Relaxed structures from a DFT study of a Si dangling bond (backed by two O and one Si) near the interface of SiO2 on Si(001) (model 2)

They can include metastable forms and reference structures, such as a clean host or a free molecule. Learned potentials proposed many of the starting structures, and made any amorphous part.

A reaction's end (H6O84Si167), relaxed in r2SCAN:
257
Lattice="12.1738 0 0 0 12.1738 0 0.0833 -0.0539 29.9199" pbc="T T T"
H 12.127 8.178 0.051
Si 9.072 6.947 0.206
Si 7.033 10.747 0.537
Si 4.107 5.25 0.661
O 7.855 7.932 0.66
Si 0.935 0.412 0.819
O 8.608 5.572 0.926
H 3.527 1.234 1.12
Si 10.065 3.011 1.108
O 3.863 6.801 1.051
Si 11.168 7.756 1.087
O 2.048 11.426 1.136
Si 4.913 1.761 1.22
Si 0.028 4.098 1.22
Si 10.913 11.646 1.264
Si 7.319 8.842 1.936
O 2.989 9.104 1.878
Si 6.151 0.055 2.21
Si 8.736 4.596 2.237
Si 1.137 2.338 2.299
Si 4.74 3.763 2.366
Si 3.542 7.654 2.408
Si 2.517 10.569 2.449
Si 9.924 1.151 2.491
Si 12.059 6.072 2.46
Si 10.997 9.655 2.464
Si 6.739 4.278 3.534
Si 5.589 8.004 3.501
Si 7.929 0.665 3.637
Si 9.034 9.192 3.617
Si 4.355 11.501 3.611
Si 2.961 3.011 3.678
Si 1.799 6.682 3.7
Si 10.277 5.466 3.82
Si 0.64 10.229 3.824
Si 11.651 1.817 3.879
Si 6.13 6.132 4.894
Si 3.681 1.168 4.973
Si 7.308 2.483 4.988
Si 2.394 4.845 5.047
Si 9.641 7.357 5.043
Si 4.941 9.718 5.012
Si 8.493 10.997 5.016
Si 0.053 12.111 5.129
Si 10.973 3.663 5.157
Si 1.226 8.437 5.164
Si 5.488 1.836 6.349
Si 4.291 5.487 6.306
Si 1.898 0.57 6.417
Si 9.111 3.042 6.423
Si 7.857 6.711 6.401
Si 11.505 7.898 6.428
Si 3.106 9.1 6.401
Si 6.706 10.365 6.403
Si 10.337 11.546 6.402
Si 0.619 4.279 6.482
Si 6.098 0.018 7.737
Si 4.882 3.667 7.713
Si 3.682 7.279 7.745
Si 9.739 1.202 7.759
Si 1.252 2.408 7.768
Si 8.5 4.882 7.762
Si 12.146 6.101 7.811
Si 7.281 8.537 7.767
Si 10.94 9.736 7.779
Si 2.487 10.926 7.772
Si 7.922 0.593 9.109
Si 11.585 1.79 9.113
Si 3.068 3.048 9.113
Si 6.685 4.261 9.122
Si 10.322 5.477 9.145
Si 1.834 6.724 9.12
Si 5.466 7.926 9.132
Si 9.11 9.127 9.123
Si 0.624 10.342 9.111
Si 4.294 11.58 9.12
Si 3.668 1.213 10.489
Si 7.289 2.402 10.459
Si 10.951 3.62 10.452
Si 2.445 4.885 10.456
Si 6.097 6.109 10.477
Si 9.727 7.324 10.489
Si 1.227 8.545 10.505
Si 4.872 9.767 10.492
Si 8.527 10.953 10.488
Si 12.196 12.145 10.503
Si 9.122 2.989 11.793
Si 0.605 4.263 11.788
Si 4.271 5.497 11.822
Si 6.698 10.378 11.844
Si 1.857 0.576 11.87
Si 5.485 1.802 11.861
Si 7.909 6.741 11.85
Si 11.546 7.948 11.852
Si 3.045 9.196 11.865
Si 10.366 11.513 11.862
Si 1.253 2.453 13.137
Si 8.496 4.837 13.092
Si 12.132 6.084 13.133
Si 9.719 1.165 13.174
Si 4.905 3.666 13.172
Si 3.689 7.352 13.151
Si 7.346 8.607 13.221
Si 10.973 9.729 13.32
Si 2.431 10.956 13.343
Si 6.035 12.141 13.261
Si 11.593 1.807 14.436
Si 1.802 6.758 14.395
Si 3.086 3.05 14.499
Si 6.734 4.282 14.532
Si 10.272 5.446 14.456
Si 5.516 7.974 14.524
Si 7.889 0.572 14.558
Si 9.125 9.19 14.704
Si 4.266 11.5 14.745
Si 0.598 10.343 14.76
Si 2.559 4.997 15.693
Si 10.965 3.611 15.763
Si 6.354 6.213 15.826
Si 3.668 1.283 15.947
Si 7.388 2.456 15.854
Si 9.396 7.129 15.864
Si 12.146 0.144 15.995
Si 1.168 8.366 16.007
Si 4.899 9.599 16.128
Si 8.417 11.027 16.109
O 7.884 6.625 16.42
Si 0.614 4.485 16.92
Si 4.235 6.036 17.057
Si 11.476 7.279 17.133
Si 10.083 0.285 17.207
Si 5.557 1.97 17.204
Si 9.341 2.631 17.184
Si 1.79 0.898 17.315
Si 3.246 8.238 17.312
O 12.123 5.847 17.59
Si 6.803 9.899 17.557
O 5.305 3.326 18.072
H 2.141 11.942 18.214
O 5.994 0.84 18.273
Si 1.437 2.979 18.464
H 9.05 10.092 18.54
O 9.134 3.401 18.645
O 11.273 8.01 18.581
Si 4.246 4.373 18.708
O 3.02 8.506 18.927
O 2.864 3.568 19.007
Si 6.018 11.558 18.979
O 9.838 10.09 19.153
Si 10.488 11.713 19.386
O 6.314 6.976 19.644
O 4.524 11.322 19.594
O 0.422 2.906 19.732
O 8.812 7.776 19.688
Si 10.227 8.496 19.67
Si 7.2 8.378 19.857
O 12.023 11.577 19.881
O 4.806 4.849 20.147
Si 8.886 3.204 20.239
O 7.048 11.672 20.243
O 7.886 1.958 20.452
Si 2.968 8.3 20.534
O 9.61 0.01 20.648
Si 5.341 6.257 20.729
O 2.313 -0.036 20.757
Si 8.075 0.457 21.01
O 10.29 2.843 20.953
O 8.229 4.476 21.002
O 4.047 7.197 21.04
O 1.458 7.907 20.978
O 11.044 8.763 21.013
Si 3.666 11.239 20.952
Si 11.882 2.738 21.159
Si 0.753 12.061 21.173
O 3.28 9.705 21.253
O 0.166 1.289 21.716
O 11.68 6.413 21.822
Si 12.231 7.93 21.773
O 6.216 5.857 22.042
O 0.122 3.864 22.224
O 4.538 11.759 22.201
Si 7.33 4.717 22.348
O 0.666 10.973 22.335
H 7.91 0.364 22.462
O 6.662 3.299 22.781
Si 11.999 5.279 22.927
O 0.141 8.629 23.236
O 8.238 5.198 23.606
Si 12.23 10.209 23.605
O 1.144 5.771 23.699
Si 4.586 -0.007 23.758
O 4.949 1.558 23.796
O 10.714 10.743 23.804
O 10.812 5.249 24.001
Si 6.123 2.593 24.135
O 3.133 11.887 24.414
Si 9.424 4.755 24.621
O 5.702 11.365 24.589
O 9.528 3.14 24.723
O 8.204 10.636 24.765
O 7.314 1.794 24.906
O 0.957 10.499 24.922
O 3.24 5.204 24.991
O 5.607 6.348 24.963
O 6.329 8.864 24.95
Si 9.723 11.08 25.041
O 5.509 3.743 25.076
Si 1.655 5.392 25.172
O 9.674 0.518 25.265
Si 6.722 10.38 25.336
Si 8.834 1.889 25.471
Si 4.745 5.087 25.492
Si 2.397 10.97 25.513
O 0.977 3.967 25.595
Si 6.059 7.591 25.886
O 3.32 9.696 25.89
O 9.223 5.431 26.082
O 1.289 6.61 26.181
O 10.298 10.151 26.23
O 2.928 2.464 26.536
O 7.401 7.235 26.713
O 0.468 1.546 26.805
Si 1.389 2.904 26.756
O 4.876 7.901 26.945
O 2.178 11.755 26.906
O 8.8 2.241 27.044
O 6.661 10.541 26.966
O 4.72 5.145 27.11
H 3.634 2.634 27.17
Si 8.289 6.01 27.273
Si 3.742 8.984 27.294
O 12.028 8.492 27.488
Si 1.099 7.417 27.578
Si 11.136 9.863 27.571
Si 0.911 0.226 27.671
O 7.303 4.807 27.753
O 12.015 11.202 27.834
O 2.435 8.277 27.928
O 5.437 2.91 28.077
O 1.151 3.682 28.136
Si 5.768 4.504 28.146
O 5.503 0.29 28.266
O 4.421 10.047 28.325
Si 5.835 10.864 28.353
O 9.292 0.147 28.5
O 9.16 6.58 28.52
Si 8.886 1.716 28.552
O 0.917 6.266 28.719
O 10.02 9.781 28.769
Si 5.866 1.67 29.043
O 1.263 0.747 29.167
O 7.46 1.811 29.302
Si 1.312 4.777 29.292
O 9.883 2.643 29.419
O 5.49 5.127 29.602
Si 9.401 11.088 29.589
O 2.883 4.718 29.747

A reaction's end (H6O84Si167), relaxed in r2SCAN:
257
Lattice="12.1738 0 0 0 12.1738 0 0.0833 -0.0539 29.9199" pbc="T T T"
H 12.127 8.179 0.053
Si 9.074 6.951 0.208
Si 7.034 10.748 0.533
Si 4.106 5.248 0.663
O 7.855 7.933 0.659
Si 0.934 0.412 0.82
O 8.608 5.575 0.923
H 3.529 1.234 1.113
Si 10.063 3.011 1.098
O 3.856 6.799 1.053
Si 11.168 7.759 1.09
O 2.045 11.426 1.139
Si 4.914 1.762 1.22
Si 0.026 4.101 1.219
Si 10.912 11.647 1.264
Si 7.317 8.844 1.936
O 2.984 9.103 1.88
Si 6.148 0.053 2.209
Si 8.734 4.595 2.232
Si 1.133 2.339 2.299
Si 4.736 3.761 2.367
Si 3.538 7.653 2.409
Si 9.92 1.152 2.486
Si 12.056 6.072 2.462
Si 10.995 9.657 2.466
Si 2.513 10.567 2.451
Si 6.737 4.278 3.531
Si 5.586 8.004 3.5
Si 7.927 0.664 3.635
Si 9.03 9.192 3.618
Si 4.353 11.499 3.612
Si 2.957 3.009 3.679
Si 1.796 6.681 3.703
Si 10.273 5.464 3.819
Si 0.637 10.227 3.827
Si 11.647 1.817 3.877
Si 6.126 6.131 4.893
Si 3.676 1.167 4.973
Si 7.304 2.482 4.987
Si 2.39 4.843 5.049
Si 9.636 7.355 5.043
Si 4.937 9.716 5.013
Si 8.489 10.996 5.016
Si 0.047 12.11 5.129
Si 10.968 3.661 5.157
Si 1.221 8.435 5.167
Si 5.484 1.834 6.348
Si 4.288 5.485 6.306
Si 1.893 0.568 6.417
Si 9.107 3.04 6.423
Si 7.852 6.709 6.401
Si 11.499 7.894 6.43
Si 3.101 9.098 6.402
Si 6.701 10.364 6.403
Si 10.332 11.544 6.402
Si 0.614 4.276 6.483
Si 6.092 0.017 7.737
Si 4.878 3.665 7.713
Si 3.677 7.276 7.745
Si 9.732 1.2 7.758
Si 1.246 2.405 7.768
Si 8.495 4.879 7.762
Si 12.139 6.096 7.814
Si 7.276 8.535 7.767
Si 10.934 9.733 7.78
Si 2.481 10.924 7.773
Si 7.916 0.591 9.111
Si 11.577 1.787 9.113
Si 3.063 3.045 9.113
Si 6.682 4.256 9.123
Si 10.314 5.471 9.15
Si 1.828 6.72 9.12
Si 5.461 7.923 9.132
Si 9.104 9.125 9.124
Si 0.618 10.338 9.113
Si 4.288 11.578 9.12
Si 3.662 1.212 10.489
Si 7.283 2.398 10.464
Si 10.939 3.611 10.458
Si 2.438 4.88 10.457
Si 6.094 6.105 10.476
Si 9.72 7.322 10.491
Si 1.22 8.54 10.506
Si 4.865 9.763 10.491
Si 8.52 10.951 10.489
Si 12.186 12.142 10.503
Si 9.113 2.976 11.807
Si 0.595 4.257 11.787
Si 4.269 5.492 11.819
Si 6.689 10.376 11.844
Si 1.847 0.576 11.865
Si 5.478 1.8 11.864
Si 7.903 6.738 11.854
Si 11.539 7.945 11.854
Si 3.038 9.192 11.866
Si 10.357 11.51 11.866
Si 1.239 2.448 13.137
Si 8.494 4.834 13.096
Si 12.122 6.078 13.131
Si 3.688 7.346 13.146
Si 9.704 1.149 13.195
Si 4.899 3.666 13.175
Si 7.339 8.606 13.222
Si 10.968 9.727 13.322
Si 2.416 10.957 13.336
Si 6.024 12.137 13.262
Si 11.586 1.796 14.445
Si 1.799 6.749 14.382
Si 3.072 3.05 14.494
Si 6.734 4.277 14.535
Si 10.27 5.436 14.466
Si 5.509 7.977 14.526
Si 7.87 0.534 14.582
Si 9.119 9.183 14.704
Si 4.245 11.507 14.736
Si 0.589 10.353 14.761
Si 2.541 4.993 15.693
Si 10.961 3.6 15.774
Si 6.353 6.215 15.825
Si 3.649 1.288 15.944
Si 7.391 2.446 15.853
Si 9.396 7.128 15.865
Si 12.129 0.143 16.016
Si 1.165 8.365 15.979
Si 4.858 9.605 16.119
Si 8.441 10.999 16.143
O 7.881 6.631 16.438
Si 0.603 4.485 16.939
Si 4.22 6.047 17.039
Si 11.491 7.295 17.117
Si 5.542 1.991 17.184
Si 9.345 2.598 17.189
Si 10.076 0.249 17.251
Si 1.78 0.91 17.329
Si 3.221 8.24 17.299
Si 6.751 9.929 17.541
O 12.107 5.853 17.595
O 5.293 3.353 18.045
H 2.143 11.956 18.223
O 5.966 0.872 18.269
Si 1.443 2.993 18.494
O 9.141 3.398 18.645
O 11.35 8.063 18.553
Si 4.246 4.401 18.696
O 3.011 8.504 18.919
O 2.869 3.599 19.031
Si 5.992 11.599 18.98
O 9.816 10.099 19.24
Si 10.426 11.612 19.413
O 6.299 7.074 19.595
O 8.9 7.753 19.603
Si 10.331 8.644 19.62
O 4.501 11.34 19.591
H 8.892 6.794 19.743
Si 7.028 8.573 19.736
O 0.445 2.911 19.774
O 11.996 11.593 19.881
O 4.859 4.892 20.113
Si 8.897 3.21 20.238
O 7.015 11.719 20.244
O 7.868 2 20.487
Si 2.963 8.305 20.526
O 9.595 0.065 20.655
Si 5.366 6.305 20.701
O 2.288 -0.021 20.759
Si 3.639 11.256 20.948
Si 8.064 0.481 21.015
O 10.296 2.881 20.971
O 8.256 4.531 20.962
O 4.073 7.229 21.032
O 1.476 7.864 20.988
O 11.062 8.692 21.034
Si 11.884 2.724 21.189
O 3.257 9.717 21.238
Si 0.722 12.052 21.165
O 0.141 1.27 21.745
O 11.701 6.364 21.832
Si 0.078 7.884 21.789
O 6.277 5.92 21.994
O 4.52 11.759 22.198
O 0.134 3.824 22.28
Si 7.36 4.756 22.327
O 0.665 10.946 22.319
H 7.877 0.376 22.464
O 6.672 3.352 22.765
Si 12.024 5.251 22.954
O 0.164 8.6 23.246
O 8.284 5.224 23.576
Si 0.068 10.188 23.596
Si 4.593 0.008 23.748
O 1.175 5.763 23.703
O 4.974 1.571 23.759
O 10.723 10.716 23.802
O 10.845 5.255 24.04
Si 6.142 2.61 24.11
O 3.146 11.916 24.424
Si 9.441 4.766 24.623
O 5.71 11.374 24.575
O 9.536 3.15 24.718
O 8.21 10.641 24.758
O 7.332 1.802 24.87
O 6.337 8.869 24.946
O 0.972 10.499 24.907
O 3.261 5.203 25
O 5.629 6.346 24.957
Si 9.732 11.077 25.03
O 5.528 3.743 25.072
O 9.688 0.519 25.241
Si 1.677 5.391 25.181
Si 6.727 10.388 25.327
Si 8.846 1.889 25.454
Si 4.767 5.088 25.494
Si 2.405 10.98 25.506
O 0.995 3.967 25.599
Si 6.065 7.596 25.882
O 3.334 9.709 25.881
O 9.214 5.439 26.079
O 1.302 6.611 26.183
O 10.298 10.157 26.232
O 2.937 2.466 26.555
O 7.399 7.242 26.723
O 0.473 1.547 26.807
Si 1.395 2.904 26.764
O 4.873 7.902 26.931
O 2.178 11.754 26.905
O 8.798 2.229 27.03
O 6.664 10.551 26.957
O 4.743 5.15 27.11
H 3.636 2.638 27.195
Si 8.292 6.018 27.279
Si 3.746 8.992 27.284
O 12.03 8.493 27.485
Si 1.105 7.423 27.577
Si 11.137 9.863 27.57
Si 0.914 0.226 27.672
O 7.316 4.81 27.767
O 12.017 11.202 27.836
O 2.438 8.29 27.921
O 5.445 2.914 28.082
O 1.143 3.686 28.14
Si 5.78 4.507 28.155
O 5.505 0.295 28.264
O 4.428 10.048 28.319
Si 5.84 10.869 28.347
O 9.297 0.144 28.494
Si 8.89 1.712 28.542
O 9.168 6.589 28.52
O 0.927 6.272 28.721
O 10.023 9.779 28.77
Si 5.872 1.671 29.045
O 1.265 0.746 29.168
O 7.467 1.808 29.297
Si 1.314 4.782 29.294
O 9.887 2.643 29.407
O 5.493 5.13 29.609
Si 9.403 11.088 29.586
O 2.886 4.715 29.742

A reaction's end (H6O84Si167), relaxed in r2SCAN:
257
Lattice="12.1738 0 0 0 12.1738 0 0.0833 -0.0539 29.9199" pbc="T T T"
H 12.128 8.178 0.052
Si 9.075 6.944 0.203
Si 7.039 10.745 0.538
Si 4.11 5.243 0.662
O 7.857 7.929 0.654
Si 0.937 0.411 0.819
O 8.608 5.57 0.921
H 3.534 1.23 1.105
Si 10.068 3.009 1.102
O 3.859 6.794 1.05
Si 11.168 7.755 1.087
O 2.047 11.423 1.135
Si 4.919 1.757 1.214
Si 0.03 4.097 1.221
Si 10.914 11.645 1.262
Si 7.32 8.837 1.933
O 2.985 9.099 1.876
Si 6.151 0.05 2.209
Si 8.735 4.592 2.231
Si 1.136 2.335 2.3
Si 4.739 3.756 2.365
Si 3.539 7.649 2.406
Si 2.514 10.564 2.448
Si 9.922 1.148 2.486
Si 12.057 6.069 2.462
Si 10.995 9.653 2.463
Si 6.738 4.274 3.531
Si 5.587 8 3.497
Si 7.928 0.662 3.636
Si 9.032 9.188 3.616
Si 4.353 11.496 3.61
Si 2.96 3.006 3.678
Si 1.797 6.678 3.701
Si 10.273 5.462 3.818
Si 0.638 10.225 3.823
Si 11.648 1.814 3.877
Si 6.126 6.127 4.891
Si 3.677 1.163 4.973
Si 7.305 2.479 4.987
Si 2.389 4.84 5.047
Si 9.636 7.352 5.041
Si 4.937 9.713 5.009
Si 8.489 10.992 5.014
Si 0.048 12.106 5.128
Si 10.968 3.658 5.156
Si 1.221 8.432 5.164
Si 5.483 1.832 6.348
Si 4.287 5.482 6.305
Si 1.893 0.565 6.416
Si 9.106 3.038 6.423
Si 7.851 6.706 6.399
Si 11.498 7.892 6.427
Si 3.101 9.096 6.399
Si 6.7 10.36 6.401
Si 10.332 11.541 6.4
Si 0.613 4.274 6.482
Si 6.09 0.013 7.735
Si 4.875 3.662 7.713
Si 3.674 7.275 7.742
Si 9.732 1.196 7.757
Si 1.244 2.402 7.768
Si 8.492 4.877 7.762
Si 12.138 6.094 7.811
Si 7.273 8.532 7.765
Si 10.932 9.73 7.778
Si 2.48 10.921 7.771
Si 7.915 0.587 9.107
Si 11.576 1.783 9.113
Si 3.06 3.043 9.113
Si 6.677 4.256 9.123
Si 10.313 5.469 9.147
Si 1.826 6.72 9.117
Si 5.457 7.922 9.13
Si 9.102 9.122 9.12
Si 0.616 10.336 9.11
Si 4.287 11.574 9.119
Si 3.658 1.207 10.487
Si 7.281 2.395 10.458
Si 10.938 3.61 10.456
Si 2.434 4.881 10.454
Si 6.086 6.106 10.477
Si 9.717 7.32 10.487
Si 1.217 8.539 10.504
Si 4.862 9.76 10.492
Si 8.516 10.946 10.486
Si 12.184 12.137 10.504
Si 9.11 2.974 11.8
Si 0.593 4.259 11.786
Si 4.258 5.494 11.821
Si 7.898 6.739 11.848
Si 11.535 7.944 11.85
Si 6.688 10.373 11.843
Si 1.846 0.57 11.867
Si 5.477 1.795 11.858
Si 3.033 9.192 11.866
Si 10.352 11.503 11.864
Si 1.241 2.447 13.132
Si 8.486 4.833 13.085
Si 12.113 6.079 13.13
Si 9.701 1.147 13.186
Si 4.894 3.66 13.165
Si 3.67 7.347 13.154
Si 7.339 8.604 13.223
Si 10.958 9.719 13.323
Si 2.412 10.951 13.343
Si 6.025 12.136 13.259
Si 11.585 1.795 14.431
Si 1.778 6.756 14.397
Si 3.077 3.039 14.491
Si 6.725 4.274 14.521
Si 10.255 5.44 14.457
Si 5.502 7.979 14.52
Si 7.872 0.535 14.578
Si 9.114 9.179 14.716
Si 4.25 11.505 14.736
Si 0.578 10.344 14.762
Si 2.536 4.983 15.679
Si 7.389 2.451 15.842
Si 10.949 3.6 15.75
Si 6.334 6.208 15.809
Si 9.377 7.115 15.877
Si 12.128 0.144 15.999
Si 3.658 1.282 15.953
Si 1.12 8.36 16.008
Si 4.869 9.605 16.119
Si 8.448 11.011 16.148
O 7.856 6.612 16.457
Si 0.6 4.459 16.91
Si 4.199 6.048 17.035
Si 10.085 0.283 17.238
Si 5.556 1.991 17.191
Si 9.342 2.608 17.175
Si 11.442 7.256 17.166
Si 1.782 0.883 17.322
Si 3.206 8.257 17.274
Si 6.766 9.934 17.547
O 12.118 5.822 17.571
O 5.292 3.359 18.048
H 2.152 11.926 18.211
O 6.016 0.893 18.286
Si 1.419 2.962 18.469
O 9.128 3.39 18.64
O 11.221 7.905 18.631
Si 4.21 4.38 18.68
O 3.004 8.558 18.888
O 2.846 3.569 19.013
Si 6.028 11.607 18.978
O 10.006 10.156 19.117
H 7.052 6.224 19.195
Si 10.523 11.665 19.386
O 6.412 6.868 19.547
Si 10.244 8.661 19.643
O 4.54 11.387 19.61
O 0.414 2.906 19.744
O 8.775 7.975 19.721
Si 7.226 8.631 19.782
O 12.089 11.713 19.86
O 4.804 4.851 20.128
Si 8.897 3.198 20.235
O 7.09 11.677 20.219
O 7.904 1.96 20.49
Si 2.975 8.356 20.489
O 9.664 0.044 20.652
Si 5.337 6.233 20.732
O 2.35 0.046 20.81
O 8.189 4.495 20.94
O 4.156 7.297 20.925
Si 8.129 0.442 21.006
O 10.295 2.911 20.987
O 1.509 7.88 20.973
O 11.073 8.762 21.02
Si 3.681 11.291 20.966
Si 11.889 2.762 21.183
O 3.268 9.751 21.222
Si 0.773 12.126 21.184
O 0.179 1.334 21.777
O 11.715 6.418 21.824
Si 0.084 7.937 21.751
O 6.245 5.884 22.016
O 0.156 3.887 22.238
O 4.579 11.745 22.224
Si 7.353 4.722 22.331
O 0.678 11.003 22.317
H 7.933 0.323 22.454
O 6.658 3.326 22.773
Si 12.03 5.3 22.936
O 0.204 8.641 23.215
O 8.281 5.202 23.566
Si 0.081 10.219 23.58
O 1.174 5.789 23.711
Si 4.611 0 23.774
O 4.97 1.567 23.797
O 10.73 10.727 23.791
O 10.841 5.27 24.014
Si 6.143 2.602 24.133
O 3.155 11.902 24.423
Si 9.451 4.764 24.612
O 5.723 11.381 24.62
O 9.555 3.149 24.713
O 8.223 10.637 24.767
O 7.345 1.805 24.882
O 0.969 10.52 24.906
O 3.262 5.196 24.993
O 5.622 6.351 24.957
O 6.343 8.87 24.951
Si 9.746 11.078 25.027
O 5.54 3.749 25.083
O 9.699 0.519 25.243
Si 1.678 5.395 25.18
Si 6.745 10.383 25.346
Si 8.864 1.892 25.456
Si 4.765 5.089 25.497
Si 2.405 10.98 25.51
O 0.992 3.971 25.595
Si 6.066 7.596 25.885
O 3.322 9.701 25.889
O 9.215 5.437 26.067
O 1.317 6.61 26.195
O 10.318 10.157 26.225
O 2.938 2.48 26.546
O 7.401 7.236 26.721
O 0.475 1.549 26.806
Si 1.395 2.908 26.759
O 4.877 7.905 26.935
O 2.186 11.761 26.906
O 8.822 2.236 27.03
O 6.688 10.532 26.977
O 4.74 5.154 27.113
H 3.634 2.623 27.198
Si 8.294 6.01 27.272
Si 3.748 8.992 27.291
O 12.041 8.493 27.489
Si 1.114 7.422 27.586
Si 11.148 9.864 27.569
Si 0.919 0.229 27.672
O 7.316 4.803 27.758
O 12.025 11.203 27.839
O 2.446 8.286 27.937
O 5.442 2.911 28.077
O 1.143 3.687 28.137
Si 5.78 4.504 28.151
O 5.521 0.291 28.259
O 4.434 10.051 28.32
Si 5.851 10.863 28.355
O 9.297 0.145 28.493
Si 8.899 1.715 28.541
O 9.17 6.578 28.516
O 0.929 6.271 28.729
O 10.027 9.78 28.763
Si 5.878 1.67 29.039
O 1.27 0.75 29.169
O 7.472 1.82 29.289
Si 1.316 4.779 29.295
O 9.896 2.64 29.411
O 5.498 5.124 29.608
Si 9.407 11.086 29.583
O 2.89 4.708 29.741
